Relaxed structures from a DFT study of gaseous ClF5; name: chlorine pentafluoride

They can include metastable forms and fragments. An ion may have rearranged or come apart. Learned potentials proposed many of the starting structures.

The neutral form of ClF5 (1 Cl and 5 F atoms, singlet), relaxed in ωB97X-D3(BJ):
6
pbc="F F F"
Cl 0.067 -0.136 0.314
F -0.242 0.489 -1.126
F -0.144 1.403 0.89
F -1.566 -0.391 0.419
F 1.654 0.214 -0.012
F 0.232 -1.579 -0.484

The cation of ClF5 (1 Cl and 5 F atoms, charge +1, doublet), relaxed in ωB97X-D3(BJ):
6
pbc="F F F"
Cl 0.039 -0.072 0.194
F -0.244 0.454 -1.219
F -0.161 1.365 0.839
F -1.492 -0.399 0.456
F 1.597 0.206 0.059
F 0.262 -1.555 -0.329

The anion of ClF5 (1 Cl and 5 F atoms, charge -1, doublet), relaxed in ωB97X-D3(BJ):
6
pbc="F F F"
Cl 0.102 -0.13 0.336
F -0.489 0.623 -1.597
F -0.096 1.483 0.989
F -1.578 -0.481 0.683
F 1.771 0.232 -0.053
F 0.29 -1.727 -0.359
